Relaxed surfaces of Ti7B12InSb (P3m1)

Miller indices refer to the conventional cell with roughly a = 3.1 Å, c = 26.9 Å. A slab's termination, or an adsorbate's site, needn't be the most stable one. Unless it was free, the lattice is the bulk crystal's, which may come from another functional.

A (0001) slab (12 B, 1 In, 1 Sb and 7 Ti atoms), relaxed in r2SCAN with the first 13 atoms held:
21
Lattice="3.0461 0 0 -1.5231 2.638 0 0 0 38.5901" pbc="T T F"
Ti 0 0 12.83
B 1.523 0.879 14.44
B 0 1.759 14.441
Ti 0 0 16.05
B 1.523 0.879 17.654
B 0 1.759 17.654
Ti 0 0 19.259
B 1.523 0.879 20.867
B 0 1.759 20.867
Ti 0 0 22.47
B 1.523 0.879 24.082
B 0 1.759 24.08
Ti 0 0 25.692
Sb 0 1.759 7.333
Ti 0 0 9.673
B 1.523 0.879 11.208
B 0 1.759 11.224
B 1.523 0.879 27.31
B 0 1.759 27.304
Ti 0 0 28.833
In 0 1.759 31.254

A (10-15) slab (60 B, 5 In, 5 Sb and 35 Ti atoms), relaxed in r2SCAN with the first 38 atoms held:
105
Lattice="3.0461 0 0 1.5231 30.2599 0 0 0 26.4786" pbc="T T F"
B 3.046 2.806 11.125
B 3.046 18.801 11.055
Ti 1.523 17.036 11.178
B 1.523 25.749 11.489
Ti 3.046 23.922 11.582
B 1.523 22.091 11.672
B 1.523 2.424 11.917
In 1.523 10.4 11.872
Ti 3.046 0.59 12.006
B 3.046 29.024 12.098
Ti 1.523 7.472 12.408
B 3.046 5.709 12.531
B 3.046 21.707 12.463
B 3.046 18.047 12.644
Ti 1.523 19.875 12.552
B 1.523 28.641 12.89
Ti 3.046 26.81 12.98
B 1.523 24.982 13.072
B 1.523 5.335 13.327
Sb 1.523 13.409 13.329
Ti 3.046 3.49 13.41
B 1.523 17.651 13.429
B 1.523 1.656 13.499
Ti 3.046 15.886 13.552
B 3.046 24.599 13.864
B 3.046 20.941 14.046
Ti 1.523 22.772 13.956
In 3.046 9.25 14.246
B 3.046 1.274 14.291
Ti 3.046 29.7 14.38
B 1.523 27.874 14.473
Ti 3.046 6.322 14.782
B 1.523 20.557 14.837
B 1.523 4.559 14.905
Ti 3.046 18.725 14.927
B 1.523 16.897 15.019
B 3.046 27.491 15.264
Ti 1.523 25.66 15.355
B 1.523 0.885 7.605
Ti 1.523 9.632 7.727
B 3.046 23.883 7.802
B 3.046 8.08 7.906
Ti 1.523 22.238 7.853
B 3.046 0.639 8.049
B 3.046 20.498 8.006
Sb 1.523 16.038 8.078
Ti 3.046 28.975 8.297
B 1.523 27.346 8.428
B 1.523 7.576 8.545
B 1.523 20.015 8.593
Ti 3.046 5.726 8.732
B 1.523 4.033 8.843
Ti 3.046 18.287 8.832
B 3.046 26.846 9.026
Ti 1.523 25.02 9.164
In 3.046 11.609 9.291
B 3.046 23.221 9.356
B 3.046 3.59 9.499
Ti 1.523 1.759 9.655
B 1.523 30.153 9.704
Ti 3.046 8.606 10.104
B 1.523 22.848 10.124
B 1.523 6.823 10.154
Ti 3.046 21.033 10.242
B 1.523 19.219 10.265
B 3.046 29.77 10.508
Ti 1.523 27.944 10.65
Sb 3.046 14.641 10.72
B 3.046 26.105 10.676
B 3.046 6.461 10.959
Ti 1.523 4.631 11.095
B 3.046 23.837 15.456
Ti 1.523 2.328 15.728
B 3.046 4.164 15.702
B 3.046 16.513 15.831
B 3.046 0.508 15.871
Ti 1.523 14.728 15.913
Sb 3.046 12.149 16.075
B 1.523 23.449 16.245
Ti 3.046 21.64 16.284
B 1.523 19.818 16.39
B 1.523 0.129 16.666
In 1.523 8.162 16.717
Ti 1.523 28.539 16.71
B 3.046 26.723 16.855
Ti 1.523 5.09 17.156
B 3.046 19.45 17.156
Ti 1.523 17.641 17.35
B 3.046 3.362 17.355
B 3.046 15.799 17.468
Ti 3.046 24.507 17.665
B 1.523 26.336 17.653
B 1.523 22.7 17.907
B 1.523 2.869 17.96
Ti 3.046 1.193 18.086
B 1.523 15.286 18.091
B 3.046 29.641 18.314
Ti 3.046 13.77 18.432
B 3.046 22.232 18.51
B 3.046 18.809 18.716
Ti 1.523 20.464 18.656
B 1.523 29.161 18.94
In 3.046 6.774 19
Sb 1.523 11.388 18.953
Ti 3.046 27.52 18.993

A (01-15) slab (60 B, 5 In, 5 Sb and 35 Ti atoms), relaxed in r2SCAN with the first 38 atoms held:
105
Lattice="3.0461 0 0 -1.5231 30.2599 0 0 0 26.4787" pbc="T T F"
B 0 5.718 11.052
B 0 21.708 11.124
Ti 1.523 7.472 11.18
B 0 29.024 11.489
Ti 0 0.59 11.582
B 1.523 2.422 11.672
Sb 1.523 14.176 11.841
B 1.523 22.09 11.916
Ti 0 23.922 12.006
B 1.523 25.749 12.098
Ti 1.523 17.036 12.41
B 0 2.807 12.462
B 0 18.814 12.526
Ti 1.523 4.64 12.552
B 0 6.476 12.639
B 0 26.132 12.89
Ti 1.523 27.96 12.981
B 0 29.79 13.072
In 1.523 11.166 13.299
B 1.523 19.184 13.324
B 1.523 6.868 13.426
Ti 0 21.025 13.409
B 1.523 22.858 13.499
Ti 0 8.622 13.554
B 1.523 30.174 13.863
Ti 1.523 1.74 13.956
B 0 3.572 14.046
Sb 0 15.326 14.216
B 0 23.24 14.291
Ti 1.523 25.072 14.38
B 0 26.899 14.473
B 1.523 3.957 14.836
Ti 0 18.186 14.784
Ti 0 5.79 14.926
B 1.523 19.964 14.9
B 1.523 7.626 15.014
B 1.523 27.282 15.264
Ti 0 29.11 15.356
Ti 1.523 14.954 7.64
B 1.523 23.634 7.603
B 0 0.651 7.798
Ti 1.523 2.294 7.852
B 0 16.504 7.866
B 0 4.061 8.003
B 0 23.875 8.048
In 1.523 8.71 8.321
Ti 1.523 25.8 8.296
B 0 27.429 8.429
B 1.523 16.961 8.528
B 1.523 4.53 8.595
Ti 0 18.792 8.741
Ti 0 6.251 8.818
B 1.523 20.486 8.845
Sb 0 12.967 8.952
B 1.523 27.93 9.026
Ti 0 29.76 9.159
B 0 1.301 9.354
B 0 20.933 9.498
Ti 1.523 22.759 9.651
B 0 24.62 9.705
B 1.523 1.672 10.122
Ti 0 15.863 10.064
B 1.523 17.683 10.144
Ti 0 3.489 10.235
B 1.523 5.312 10.261
B 1.523 25.004 10.509
Ti 0 26.831 10.65
In 0 10.003 10.725
B 1.523 28.67 10.674
B 0 18.039 10.952
Ti 1.523 19.879 11.089
B 0 0.678 15.457
In 0 12.378 15.694
B 0 20.347 15.708
Ti 1.523 22.184 15.732
B 0 8.01 15.831
Ti 1.523 9.782 15.902
B 0 24.005 15.871
B 1.523 1.068 16.245
Ti 0 2.88 16.285
B 1.523 4.705 16.389
B 1.523 24.382 16.666
Ti 0 26.235 16.71
B 1.523 28.051 16.855
Sb 1.523 16.53 16.974
B 0 5.073 17.155
Ti 1.523 19.419 17.182
Ti 1.523 6.892 17.359
B 0 21.153 17.358
B 0 8.789 17.458
Ti 0 0.009 17.665
B 0 28.439 17.653
B 1.523 1.822 17.905
B 1.523 21.641 17.978
B 1.523 9.337 18.078
Ti 0 23.319 18.085
In 1.523 13.461 18.173
Ti 0 10.884 18.273
B 1.523 25.133 18.315
B 0 2.289 18.51
Ti 1.523 4.06 18.656
B 0 5.722 18.712
B 0 25.615 18.937
Ti 1.523 27.254 18.993
Sb 0 18.112 19.255

A (10-13) slab (60 B, 5 In, 5 Sb and 35 Ti atoms), relaxed in r2SCAN with the first 39 atoms held:
105
Lattice="3.0461 0 0 1.5231 28.3604 0 0 0 27.4711" pbc="T T F"
B 3.046 16.461 11.463
B 1.523 19.808 11.52
B 1.523 26.47 11.624
B 1.523 1.439 11.676
Ti 1.523 14.742 11.879
Ti 3.046 24.68 12.02
Sb 3.046 12.262 12.074
Ti 3.046 6.255 12.16
B 3.046 19.561 12.364
B 1.523 22.893 12.416
B 3.046 1.196 12.521
B 1.523 4.537 12.577
Ti 1.523 17.77 12.759
Ti 3.046 27.763 12.916
B 3.046 15.984 13.156
B 3.046 22.648 13.261
B 1.523 25.978 13.313
B 3.046 4.302 13.424
In 1.523 8.315 13.675
Ti 1.523 20.862 13.658
Ti 1.523 2.497 13.815
B 1.523 15.725 13.996
B 3.046 19.072 14.053
B 3.046 0.703 14.21
B 3.046 25.734 14.158
Ti 3.046 14.006 14.412
Sb 1.523 11.526 14.608
Ti 1.523 23.944 14.553
Ti 1.523 5.519 14.693
B 1.523 18.825 14.897
B 3.046 22.157 14.95
B 1.523 0.46 15.055
B 3.046 3.801 15.11
Ti 3.046 17.034 15.293
Ti 1.523 27.027 15.449
B 1.523 15.248 15.689
B 1.523 21.911 15.794
B 3.046 25.242 15.846
B 1.523 3.566 15.957
B 1.523 24.23 7.63
B 1.523 5.895 7.787
Ti 1.523 19.155 7.844
Ti 1.523 0.779 8.002
B 3.046 24.08 8.124
B 3.046 17.547 8.172
B 3.046 5.739 8.292
B 1.523 27.538 8.325
In 1.523 10.123 8.387
Ti 1.523 22.262 8.677
Ti 1.523 3.933 8.818
B 1.523 17.185 8.863
B 3.046 20.505 8.985
B 3.046 2.142 9.137
Sb 1.523 13.195 9.082
B 3.046 27.204 9.059
Ti 3.046 15.523 9.364
Ti 1.523 25.434 9.5
Ti 1.523 7.013 9.639
B 1.523 20.267 9.833
B 3.046 23.618 9.875
B 1.523 1.917 9.984
B 3.046 5.284 10.037
Ti 3.046 18.508 10.278
Ti 3.046 0.148 10.434
B 1.523 16.718 10.622
B 1.523 23.372 10.72
B 3.046 26.716 10.787
B 1.523 5.036 10.881
In 3.046 9.108 11.083
Ti 3.046 21.58 11.13
Ti 3.046 3.227 11.285
Ti 3.046 20.141 16.19
Ti 3.046 1.78 16.337
In 3.046 7.591 16.328
B 3.046 14.948 16.532
B 1.523 18.337 16.596
B 1.523 24.995 16.682
B 3.046 28.339 16.75
Ti 1.523 13.207 16.888
Ti 3.046 23.206 17.035
Ti 3.046 4.799 17.286
Sb 3.046 10.692 17.418
B 3.046 18.084 17.443
B 1.523 21.449 17.483
B 1.523 3.063 17.63
B 1.523 28.093 17.594
Ti 1.523 16.252 17.82
Ti 3.046 26.276 17.967
B 3.046 14.456 18.252
B 3.046 21.218 18.332
B 1.523 24.513 18.413
B 3.046 2.833 18.487
Ti 1.523 19.449 18.636
Ti 1.523 1.084 18.8
In 1.523 6.977 19.036
B 1.523 14.083 18.981
B 3.046 24.184 19.147
B 3.046 17.625 19.195
B 1.523 27.623 19.346
Ti 3.046 12.57 19.494
Ti 1.523 22.576 19.466
Ti 1.523 4.121 19.582
B 1.523 17.482 19.686
B 3.046 27.459 19.839
Sb 1.523 10.243 20.403

A (01-13) slab (60 B, 5 In, 5 Sb and 35 Ti atoms), relaxed in r2SCAN with the first 40 atoms held:
105
Lattice="3.0461 0 0 -1.5231 28.3604 0 0 0 27.4705" pbc="T T F"
B 1.523 9.445 11.516
B 1.523 2.772 11.624
B 1.523 27.801 11.676
B 1.523 21.123 11.785
Ti 0 4.556 12.021
Sb 0 17.17 12.019
Ti 0 22.923 12.178
B 1.523 6.347 12.416
B 0 9.7 12.358
B 0 28.046 12.521
B 1.523 24.716 12.573
Ti 1.523 11.408 12.777
Ti 0 1.472 12.917
In 0 13.959 12.952
Ti 0 19.895 13.058
B 1.523 3.262 13.313
B 0 6.594 13.26
B 0 24.96 13.418
B 1.523 21.628 13.47
Ti 1.523 8.386 13.655
Ti 1.523 26.751 13.813
B 0 10.181 14.049
B 1.523 0.176 14.21
B 0 3.508 14.157
B 0 21.859 14.319
Ti 1.523 5.292 14.554
Sb 1.523 17.906 14.552
Ti 1.523 23.66 14.711
B 0 7.083 14.95
B 1.523 10.437 14.891
B 0 0.422 15.054
B 0 25.452 15.106
Ti 0 12.144 15.31
Ti 1.523 2.209 15.451
In 1.523 14.695 15.485
Ti 1.523 20.631 15.591
B 0 3.998 15.846
B 1.523 7.331 15.794
B 0 22.364 16.003
B 1.523 25.696 15.951
B 1.523 4.988 7.635
In 0 12.411 7.561
Ti 1.523 9.979 7.841
B 1.523 23.357 7.793
Ti 0 0.106 8.005
B 0 5.154 8.126
Ti 0 18.54 8.059
B 1.523 1.715 8.323
B 0 23.524 8.283
B 1.523 20.063 8.478
Ti 1.523 6.971 8.682
Ti 1.523 25.343 8.829
B 0 8.724 8.987
Sb 1.523 16.37 8.994
B 0 2.043 9.057
B 0 27.108 9.14
B 0 20.375 9.242
Ti 1.523 3.801 9.506
Ti 1.523 22.168 9.667
B 1.523 8.963 9.839
B 0 5.619 9.878
B 0 23.989 10.031
B 1.523 27.339 9.988
Ti 0 10.674 10.238
In 1.523 13.235 10.166
Ti 1.523 0.735 10.435
Ti 1.523 19.105 10.568
B 1.523 5.866 10.723
B 0 2.523 10.789
B 0 20.869 10.94
B 1.523 24.236 10.877
Ti 0 7.665 11.134
Ti 0 26.033 11.283
Ti 0 9.116 16.184
Ti 0 27.474 16.338
B 1.523 10.929 16.594
B 0 0.903 16.749
B 1.523 4.245 16.682
B 1.523 22.59 16.857
Ti 0 6.032 17.035
Ti 0 24.407 17.191
B 0 11.185 17.439
Sb 0 18.627 17.441
B 1.523 7.799 17.485
B 1.523 1.15 17.595
B 1.523 26.165 17.635
Ti 1.523 12.926 17.882
Ti 0 2.962 17.967
In 0 15.502 18.074
Ti 0 21.425 18.158
B 0 8.023 18.332
B 1.523 4.73 18.409
B 0 26.406 18.48
Ti 1.523 9.806 18.639
B 1.523 23.104 18.607
Ti 1.523 28.159 18.792
B 0 5.064 19.145
B 0 11.606 19.196
B 1.523 1.613 19.346
B 0 23.47 19.31
Ti 1.523 6.663 19.468
Ti 1.523 25.069 19.623
B 1.523 11.723 19.706
B 0 1.768 19.84
Sb 1.523 19.759 19.969

A (10-15) slab (60 B, 5 In, 5 Sb and 35 Ti atoms), relaxed in r2SCAN with the first 39 atoms held:
105
Lattice="3.0461 0 0 1.5231 30.2599 0 0 0 26.4822" pbc="T T F"
Sb 3.046 14.559 11.047
Ti 1.523 4.64 11.129
B 3.046 18.801 11.148
B 3.046 2.806 11.217
Ti 1.523 17.036 11.27
B 1.523 25.749 11.582
Ti 3.046 23.922 11.674
B 1.523 22.091 11.764
B 1.523 2.424 12.01
In 1.523 10.4 11.964
Ti 3.046 0.59 12.098
B 3.046 29.024 12.191
Ti 1.523 7.472 12.5
B 3.046 5.709 12.623
Ti 1.523 19.875 12.645
B 3.046 21.707 12.555
B 3.046 18.047 12.737
B 1.523 28.641 12.983
Ti 3.046 26.81 13.073
B 1.523 24.982 13.165
B 1.523 5.335 13.419
Sb 1.523 13.409 13.422
Ti 3.046 3.49 13.503
B 1.523 17.651 13.522
B 1.523 1.656 13.591
Ti 3.046 15.886 13.644
Ti 1.523 22.772 14.048
B 3.046 24.599 13.956
B 3.046 20.941 14.139
In 3.046 9.25 14.338
B 3.046 1.274 14.384
Ti 3.046 29.7 14.473
B 1.523 27.874 14.565
Ti 3.046 6.322 14.875
B 1.523 20.557 14.929
B 1.523 4.559 14.998
Ti 3.046 18.725 15.019
B 1.523 16.897 15.111
B 3.046 27.491 15.357
B 1.523 1.117 7.543
Ti 3.046 2.755 7.487
Ti 1.523 9.66 7.875
Ti 1.523 22.241 7.949
B 3.046 23.895 7.897
B 3.046 8.07 7.978
B 3.046 20.497 8.095
B 3.046 0.636 8.169
Sb 1.523 15.989 8.3
Ti 3.046 29.071 8.39
B 1.523 27.414 8.506
B 1.523 7.571 8.62
B 1.523 20.013 8.682
B 1.523 3.938 8.824
Ti 3.046 5.772 8.824
Ti 3.046 18.279 8.928
B 3.046 26.893 9.107
Ti 1.523 25.041 9.249
In 3.046 11.659 9.418
B 3.046 23.228 9.449
B 3.046 3.562 9.627
Ti 1.523 1.742 9.773
B 1.523 30.15 9.811
Ti 3.046 8.614 10.177
B 1.523 22.852 10.216
B 1.523 6.853 10.257
Ti 3.046 21.034 10.333
B 1.523 19.216 10.355
B 3.046 29.771 10.605
Ti 1.523 27.951 10.742
B 3.046 26.119 10.762
B 3.046 6.469 11.045
Ti 1.523 25.664 15.396
B 3.046 23.841 15.544
Ti 1.523 2.341 15.821
B 3.046 4.182 15.791
B 3.046 16.511 15.925
B 3.046 0.512 15.968
Ti 1.523 14.724 15.997
Sb 3.046 12.146 16.177
B 1.523 23.469 16.347
Ti 3.046 21.639 16.37
B 1.523 19.818 16.482
B 1.523 0.132 16.773
In 1.523 8.164 16.818
Ti 1.523 28.526 16.831
B 3.046 26.694 16.983
Ti 1.523 5.131 17.243
B 3.046 19.448 17.248
B 3.046 3.411 17.431
Ti 1.523 17.637 17.441
B 3.046 15.794 17.559
B 1.523 26.239 17.636
Ti 3.046 24.547 17.757
B 1.523 2.944 18.038
B 1.523 22.697 18.007
Ti 3.046 1.291 18.177
B 1.523 15.28 18.179
B 3.046 29.638 18.431
Ti 3.046 13.766 18.527
B 3.046 22.209 18.597
Ti 1.523 20.46 18.747
B 3.046 18.804 18.806
B 1.523 29.393 18.879
In 3.046 6.785 19.138
Sb 1.523 11.386 19.054

A (10-10) slab (48 B, 4 In, 4 Sb and 28 Ti atoms), relaxed in r2SCAN with the first 42 atoms held:
84
Lattice="3.0461 0 0 0 27.2338 0 0 0 26.1314" pbc="T T F"
B 1.523 1.609 10.867
B 1.523 4.823 10.867
B 1.523 8.057 10.867
B 1.523 19.186 10.867
B 1.523 22.415 10.867
B 1.523 25.629 10.867
Ti 0 0 11.747
Ti 0 3.211 11.747
Ti 0 6.433 11.747
Ti 0 9.58 11.747
Ti 0 17.651 11.747
Ti 0 20.805 11.747
Ti 0 24.025 11.747
B 1.523 1.608 12.626
B 1.523 4.821 12.626
B 1.523 8.047 12.626
In 1.523 11.981 12.626
Sb 1.523 15.325 12.626
B 1.523 19.201 12.626
B 1.523 22.416 12.626
B 1.523 25.629 12.626
B 0 1.609 13.505
B 0 4.823 13.505
B 0 8.057 13.505
B 0 19.186 13.505
B 0 22.415 13.505
B 0 25.629 13.505
Ti 1.523 0 14.385
Ti 1.523 3.211 14.385
Ti 1.523 6.433 14.385
Ti 1.523 9.58 14.385
Ti 1.523 17.651 14.385
Ti 1.523 20.805 14.385
Ti 1.523 24.025 14.385
B 0 1.608 15.264
B 0 4.821 15.264
B 0 8.047 15.264
In 0 11.981 15.264
Sb 0 15.325 15.264
B 0 19.201 15.264
B 0 22.416 15.264
B 0 25.629 15.264
B 1.523 4.799 7.65
B 1.523 8.127 7.669
B 1.523 19.239 7.657
B 1.523 25.626 7.66
B 0 4.749 8.173
B 0 8.18 8.186
B 0 19.225 8.176
B 0 25.628 8.18
Ti 1.523 6.453 9.129
Ti 1.523 17.632 9.138
Ti 1.523 3.194 9.203
Ti 1.523 9.702 9.218
Ti 1.523 20.81 9.203
Ti 1.523 24.029 9.193
Ti 1.523 27.227 9.199
Sb 0 15.305 9.506
In 0 12.161 9.824
B 0 1.602 9.996
B 0 4.81 9.984
B 0 8.091 9.987
B 0 19.194 9.981
B 0 22.421 9.994
B 0 25.628 9.99
B 1.523 1.611 16.139
B 1.523 4.849 16.15
B 1.523 22.413 16.141
B 1.523 25.63 16.142
B 1.523 8.053 16.157
B 1.523 19.154 16.155
Ti 0 0.014 16.937
Ti 0 3.206 16.944
Ti 0 6.448 16.861
Ti 0 17.559 16.927
Ti 0 20.797 16.931
Ti 0 24.011 16.939
Ti 0 9.585 16.958
B 1.523 1.612 17.95
In 1.523 11.962 17.972
B 1.523 22.405 17.952
Sb 1.523 15.58 18.397
B 0 1.613 18.472
B 0 22.407 18.469

A (01-15) slab (60 B, 5 In, 5 Sb and 35 Ti atoms), relaxed in r2SCAN with the first 39 atoms held:
105
Lattice="3.0461 0 0 -1.5231 30.2599 0 0 0 26.4814" pbc="T T F"
In 0 10.016 11.017
B 0 5.718 11.144
Ti 1.523 19.875 11.128
B 0 21.708 11.217
Ti 1.523 7.472 11.272
B 0 29.024 11.581
Ti 0 0.59 11.674
B 1.523 2.422 11.764
Sb 1.523 14.176 11.934
B 1.523 22.09 12.009
Ti 0 23.922 12.098
B 1.523 25.749 12.191
Ti 1.523 17.036 12.502
B 0 2.807 12.554
Ti 1.523 4.64 12.644
B 0 18.814 12.618
B 0 6.476 12.732
B 0 26.132 12.982
Ti 1.523 27.96 13.074
B 0 29.79 13.164
In 1.523 11.166 13.391
B 1.523 19.184 13.416
B 1.523 6.868 13.519
Ti 0 21.025 13.502
Ti 0 8.622 13.646
B 1.523 22.858 13.591
Ti 1.523 1.74 14.048
B 1.523 30.174 13.956
B 0 3.572 14.138
Sb 0 15.326 14.308
B 0 23.24 14.383
Ti 1.523 25.072 14.473
B 0 26.899 14.565
B 1.523 3.957 14.929
Ti 0 18.186 14.877
Ti 0 5.79 15.018
B 1.523 19.964 14.993
B 1.523 7.626 15.106
B 1.523 27.282 15.356
Ti 0 21.764 7.486
B 1.523 23.399 7.54
Ti 1.523 14.97 7.708
B 0 0.642 7.891
Ti 1.523 2.292 7.946
B 0 16.539 7.939
B 0 4.067 8.094
B 0 23.884 8.164
Ti 1.523 25.704 8.389
In 1.523 8.771 8.518
B 0 27.363 8.506
B 1.523 16.973 8.614
B 1.523 4.532 8.688
Ti 0 18.759 8.834
B 1.523 20.58 8.828
Ti 0 6.258 8.914
Sb 0 12.984 9.006
B 1.523 27.884 9.108
Ti 0 29.739 9.243
B 0 1.295 9.446
B 0 20.963 9.627
Ti 1.523 22.778 9.77
B 0 24.624 9.81
Ti 0 15.86 10.132
B 1.523 1.668 10.213
B 1.523 17.659 10.245
Ti 0 3.488 10.326
B 1.523 5.313 10.354
B 1.523 25.004 10.605
Ti 0 26.824 10.742
B 1.523 28.657 10.76
B 0 18.033 11.037
Ti 0 29.111 15.396
B 0 0.675 15.544
In 0 12.384 15.784
B 0 20.33 15.794
Ti 1.523 22.174 15.824
B 0 8.011 15.922
Ti 1.523 9.784 15.985
B 0 24.001 15.968
B 1.523 1.049 16.346
Ti 0 2.882 16.37
B 1.523 4.706 16.482
B 1.523 24.383 16.773
Ti 0 26.249 16.83
B 1.523 28.084 16.981
Sb 1.523 16.497 17.059
B 0 5.076 17.248
Ti 1.523 19.38 17.266
Ti 1.523 6.896 17.45
B 0 21.106 17.437
B 0 8.796 17.547
B 0 28.538 17.636
Ti 1.523 30.229 17.757
B 1.523 1.827 18.005
B 1.523 21.576 18.055
B 1.523 9.346 18.163
Ti 0 23.227 18.174
In 1.523 13.468 18.267
Ti 0 10.893 18.354
B 1.523 25.141 18.43
B 0 2.315 18.597
Ti 1.523 4.066 18.748
B 0 5.728 18.803
B 0 25.388 18.88
Sb 0 18.054 19.336

A (10-11) slab (48 B, 4 In, 4 Sb and 28 Ti atoms), relaxed in r2SCAN with the first 37 atoms held:
84
Lattice="3.0461 0 0 1.5231 27.3613 0 0 0 27.1326" pbc="T T F"
B 1.523 7.416 11.526
B 1.523 25.085 11.471
Ti 3.046 17.061 11.577
B 3.046 0.923 11.781
In 1.523 11.332 11.905
Ti 3.046 20.2 11.881
B 3.046 4.122 12.09
Sb 1.523 14.66 12.228
Ti 3.046 23.404 12.191
B 3.046 7.342 12.402
Ti 3.046 26.598 12.501
B 1.523 18.518 12.601
Ti 1.523 2.433 12.81
B 1.523 21.718 12.911
Ti 1.523 5.64 13.121
B 1.523 24.916 13.221
Ti 1.523 8.772 13.424
B 3.046 0.752 13.531
B 3.046 18.418 13.475
B 3.046 3.951 13.841
B 3.046 21.632 13.787
B 3.046 24.831 14.096
B 3.046 7.162 14.152
Ti 1.523 16.806 14.203
B 1.523 0.668 14.406
In 3.046 11.078 14.531
Ti 1.523 19.945 14.507
B 1.523 3.868 14.716
Ti 1.523 23.15 14.817
Sb 3.046 14.406 14.853
B 1.523 7.087 15.028
Ti 1.523 26.344 15.126
B 3.046 18.264 15.227
Ti 3.046 2.179 15.436
B 3.046 21.464 15.537
Ti 3.046 5.386 15.747
B 3.046 24.661 15.847
B 1.523 19.085 7.65
B 3.046 19.002 8.164
B 1.523 25.398 8.276
B 3.046 25.348 8.795
B 3.046 4.395 8.879
Ti 1.523 17.342 8.965
B 3.046 7.664 9.203
Sb 3.046 14.984 9.183
Ti 1.523 20.471 9.35
B 1.523 4.29 9.399
Ti 1.523 23.661 9.649
B 1.523 7.675 9.733
B 3.046 18.781 9.966
Ti 1.523 26.839 9.965
Ti 3.046 2.654 10.276
B 3.046 21.987 10.292
Ti 3.046 5.888 10.514
B 3.046 25.171 10.596
B 1.523 18.683 10.844
B 1.523 0.998 10.914
Ti 3.046 9.079 10.878
B 1.523 4.183 11.209
B 1.523 21.893 11.154
Ti 3.046 8.529 16.106
B 1.523 18.137 16.106
B 1.523 0.5 16.153
B 1.523 21.377 16.41
B 1.523 3.697 16.476
Ti 3.046 16.491 16.726
B 1.523 24.578 16.72
B 1.523 6.887 16.765
B 3.046 0.416 17.026
Ti 3.046 19.694 17.041
In 1.523 10.996 17.309
B 3.046 3.632 17.352
Ti 3.046 22.891 17.358
B 3.046 6.791 17.649
Ti 3.046 26.111 17.667
Ti 1.523 1.923 17.984
Sb 1.523 14.411 18.019
Ti 1.523 5.15 18.216
B 1.523 21.196 18.212
Ti 1.523 8.18 18.617
B 3.046 21.148 18.727
B 3.046 0.241 18.83
B 1.523 0.191 19.35
In 3.046 10.193 19.984

A (01-11) slab (48 B, 4 In, 4 Sb and 28 Ti atoms), relaxed in r2SCAN with the first 38 atoms held:
84
Lattice="3.0461 0 0 -1.5231 27.3613 0 0 0 27.3186" pbc="T T F"
B 1.523 2.025 11.472
B 1.523 19.705 11.526
Ti 0 10.044 11.578
B 0 26.188 11.782
Ti 0 6.912 11.882
Sb 1.523 15.847 11.9
B 0 22.989 12.091
Ti 0 3.705 12.192
In 1.523 12.519 12.222
B 0 19.775 12.403
Ti 0 0.509 12.502
B 1.523 8.603 12.601
Ti 1.523 24.676 12.811
B 1.523 5.392 12.912
Ti 1.523 21.471 13.122
B 1.523 2.194 13.222
Ti 1.523 18.332 13.426
B 0 8.698 13.476
B 0 26.357 13.532
B 0 5.479 13.788
B 0 23.16 13.842
B 0 2.279 14.097
Ti 1.523 10.298 14.204
B 0 19.959 14.152
B 1.523 26.442 14.407
Ti 1.523 7.166 14.508
Sb 0 16.101 14.525
B 1.523 23.243 14.717
Ti 1.523 3.959 14.818
In 0 12.773 14.848
B 1.523 20.029 15.028
Ti 1.523 0.763 15.128
B 0 8.857 15.227
Ti 0 24.93 15.437
B 0 5.646 15.538
Ti 0 21.726 15.748
B 0 2.448 15.848
Ti 0 18.587 16.052
B 1.523 8.161 7.65
B 1.523 4.881 7.958
B 0 8.272 8.165
B 0 4.877 8.485
B 0 25.876 8.588
Ti 1.523 9.872 9.028
B 1.523 25.926 9.107
B 0 19.492 9.209
Ti 1.523 6.664 9.275
In 0 12.345 9.518
Ti 1.523 3.436 9.661
B 1.523 19.523 9.721
Ti 1.523 0.255 9.965
B 0 8.382 9.968
B 0 5.118 10.282
Ti 0 24.436 10.269
B 0 1.933 10.606
Ti 0 21.224 10.587
B 1.523 8.449 10.85
Ti 0 18.059 10.861
B 1.523 26.103 10.907
B 1.523 5.217 11.156
B 1.523 22.909 11.22
B 1.523 8.95 16.117
B 1.523 26.627 16.163
B 1.523 5.759 16.417
B 1.523 23.413 16.474
B 1.523 2.537 16.718
Ti 0 10.555 16.759
B 1.523 20.225 16.796
Ti 0 7.422 16.97
B 0 26.71 17.027
Ti 0 4.203 17.365
B 0 23.501 17.355
In 1.523 12.964 17.56
Sb 1.523 16.355 17.591
B 0 20.274 17.611
Ti 0 1.031 17.669
Ti 1.523 25.198 17.957
Ti 1.523 21.974 18.373
B 1.523 2.718 18.523
Ti 1.523 18.85 18.615
B 0 2.772 19.042
B 0 23.742 19.142
B 1.523 23.82 19.65
Sb 0 20.393 20.454
